Relaxed structures: InP/Al0.8125Ga0.1875As0.5Sb0.5 on InP(110)

Each layer is strained to the substrate's lattice, and an alloy is one quasirandom cell.

Bulk Al0.8125Ga0.1875As0.5Sb0.5, strained in its (110) plane (13 Al, 8 As, 3 Ga and 8 Sb atoms), relaxed in r2SCAN+rVV10:
32
Lattice="8.3226 0 0 0 11.77 0 0 0 8.3774" pbc="T T T"
Al 8.317 0.014 1.04
As 2.121 4.465 1.09
Sb 6.22 4.456 1.072
Ga 4.069 5.971 1.051
Sb 2.116 10.248 1.071
Sb 6.197 10.244 1.087
Ga 4.155 0.112 1.16
Al 0.125 5.893 1.173
Sb 0.026 1.528 3.18
As 4.113 1.525 3.187
Al 2.187 3.058 3.151
As 0.042 7.302 3.185
As 4.131 7.294 3.169
Al 6.239 8.606 3.151
Al 2.097 8.712 3.24
Al 6.116 2.951 3.259
Al 0.011 5.794 5.133
Al 4.045 11.766 5.124
As 2.114 4.469 5.204
As 6.204 4.49 5.187
Al 4.144 5.892 5.223
As 2.131 10.22 5.191
Sb 6.21 10.245 5.204
Al 0.133 11.647 5.229
Al 6.235 3.067 7.191
Ga 2.188 8.823 7.23
Sb 0.04 1.532 7.279
Sb 4.127 1.514 7.303
Al 2.094 3.174 7.333
Sb 0.031 7.308 7.312
As 4.113 7.285 7.297
Al 6.104 8.715 7.331

A superlattice of the two layers (26 Al, 16 As, 6 Ga, 32 In, 32 P and 16 Sb atoms), relaxed in r2SCAN:
128
Lattice="8.3226 0 0 0 11.77 0 0 0 33.4" pbc="T T T"
P 2.096 4.348 0.98
P 6.228 4.348 0.964
In 4.155 5.853 1.001
P 2.101 10.168 0.96
P 6.22 10.17 1.024
In 0.006 5.791 1.093
In 0.003 11.633 1.06
In 4.157 11.672 1.071
In 6.238 2.837 3.045
P 4.162 1.364 3.144
P 8.321 1.357 3.121
In 2.083 2.83 3.056
P 4.162 7.253 3.123
In 2.083 8.718 3.073
In 6.239 8.721 3.123
P 8.322 7.257 3.163
P 2.077 4.291 5.164
P 6.244 4.295 5.154
In 0.001 5.77 5.227
In 4.158 5.763 5.194
P 2.079 10.194 5.164
P 6.243 10.2 5.199
In 0.002 11.675 5.216
In 4.159 11.668 5.229
In 2.081 8.719 7.249
P 0.001 1.371 7.294
P 4.159 1.368 7.308
In 2.081 2.844 7.271
In 6.24 2.84 7.254
P 0.001 7.243 7.305
P 4.159 7.238 7.278
In 6.24 8.715 7.271
P 6.24 4.309 9.342
P 2.081 10.188 9.337
P 6.239 10.191 9.35
P 2.081 4.304 9.369
In 0 5.78 9.397
In 4.159 5.783 9.38
In 0 11.661 9.37
In 4.159 11.665 9.394
In 6.239 2.835 11.419
In 2.081 8.719 11.417
In 6.239 8.727 11.43
P 4.163 1.355 11.491
P 8.319 1.359 11.454
In 2.081 2.827 11.452
P 4.162 7.247 11.474
P 8.32 7.25 11.485
P 2.079 4.304 13.535
P 6.241 4.309 13.494
P 2.08 10.198 13.491
P 6.24 10.192 13.513
In 0.002 11.669 13.548
In 0.002 5.773 13.575
In 4.156 5.768 13.566
In 4.156 11.669 13.601
P 0.016 1.416 15.611
In 6.231 2.855 15.576
In 2.089 8.723 15.551
In 6.231 8.685 15.561
P 4.144 1.4 15.692
In 2.089 2.923 15.673
P 0.019 7.232 15.681
P 4.14 7.226 15.669
Al 8.321 0.169 17.591
Ga 4.158 0.207 17.733
Al 0.111 6.013 17.712
Ga 4.075 6.016 17.711
Sb 6.235 4.539 17.796
As 2.098 4.554 17.788
Sb 2.09 10.383 17.79
Sb 6.229 10.379 17.758
Sb 0.027 1.63 19.786
As 4.112 1.628 19.786
Al 2.18 3.167 19.838
As 0.042 7.392 19.771
As 4.131 7.393 19.806
Al 6.244 8.706 19.798
Al 2.09 8.813 19.916
Al 6.121 3.044 19.963
Al 4.045 0.099 21.732
Al 0.011 5.902 21.746
Al 0.133 11.743 21.838
As 2.116 4.584 21.872
As 6.205 4.599 21.87
Al 4.148 6.006 21.872
As 2.132 10.319 21.862
Sb 6.208 10.344 21.853
Sb 0.041 1.628 23.897
Sb 4.128 1.614 23.918
Al 6.237 3.167 23.865
Sb 0.03 7.415 23.931
As 4.118 7.397 23.945
Ga 2.189 8.931 23.904
Al 2.094 3.273 23.983
Al 6.109 8.826 23.991
Al 8.318 0.124 26.048
As 2.122 4.57 26.108
Sb 6.222 4.555 26.125
Ga 4.073 6.074 26.065
Sb 6.202 10.349 26.132
Sb 2.115 10.355 26.123
Ga 4.158 0.216 26.156
Al 0.124 5.996 26.166
Sb 0.031 1.638 28.19
As 4.115 1.634 28.174
Al 2.19 3.171 28.172
As 0.044 7.402 28.178
As 4.131 7.397 28.176
Al 6.24 8.704 28.201
Al 6.118 3.056 28.32
Al 2.096 8.816 28.296
Al 4.051 0.093 30.091
Al 0.008 5.893 30.119
As 2.119 4.576 30.228
Al 4.156 6.009 30.227
Al 0.125 11.741 30.225
As 6.206 4.583 30.269
As 2.131 10.319 30.263
Sb 6.207 10.342 30.261
Sb 4.147 1.599 32.249
Sb 0.016 1.599 32.284
Al 2.084 3.203 32.316
Al 6.24 3.178 32.313
Sb 0.008 7.441 32.258
As 4.146 7.438 32.267
Ga 2.175 8.93 32.339
Al 6.126 8.881 32.457
